Relaxed crystal structures

Fe5O6 (C2/m), relaxed in r2SCAN+U:
{"group": "C2/m", "cell": {"a": 5.258, "b": 9.043, "c": 5.246, "beta": 109.22}, "sites": [["Fe", "4g", 0, 0.1708, 0], ["Fe", "2c", 0, 0, 0.5], ["Fe", "4h", 0, 0.3402, 0.5], ["O", "4i", 0.2139, 0, 0.2522], ["O", "8j", 0.2658, 0.3132, 0.2418]]}

Fe7O10 (P-1), relaxed in r2SCAN+U:
{"group": "P-1", "cell": {"a": 5.048, "b": 7.817, "c": 5.517, "alpha": 84.94, "beta": 63.53, "gamma": 109.53}, "sites": [["Fe", "1a", 0, 0, 0], ["Fe", "2i", 0.2296, 0.4027, 0.9413], ["Fe", "2i", 0.6488, 0.8662, 0.5865], ["Fe", "2i", 0.8675, 0.2976, 0.5533], ["O", "2i", 0.1397, 0.9385, 0.2776], ["O", "2i", 0.5878, 0.7541, 0.275], ["O", "2i", 0.794, 0.161, 0.2604], ["O", "2i", 0.3641, 0.359, 0.235], ["O", "2i", 0.9896, 0.5356, 0.2461]]}

FeO2 (P21/c), relaxed in r2SCAN+U:
{"group": "P2_1/c", "cell": {"a": 5.219, "b": 5.437, "c": 5.203, "beta": 117.57}, "sites": [["Fe", "4e", 0.2467, 0.1234, 0.018], ["O", "4e", 0.0357, 0.1017, 0.2198], ["O", "4e", 0.4534, 0.1462, 0.8034]]}

Fe3O4 (P2/m), relaxed in r2SCAN+U:
{"group": "P2/m", "cell": {"a": 5.07, "b": 3.044, "c": 5.117, "beta": 105.03}, "sites": [["Fe", "1e", 0.5, 0.5, 0], ["Fe", "1f", 0, 0.5, 0.5], ["Fe", "1g", 0.5, 0, 0.5], ["O", "2n", 0.2867, 0.5, 0.2829], ["O", "2m", 0.2313, 0, 0.7213]]}
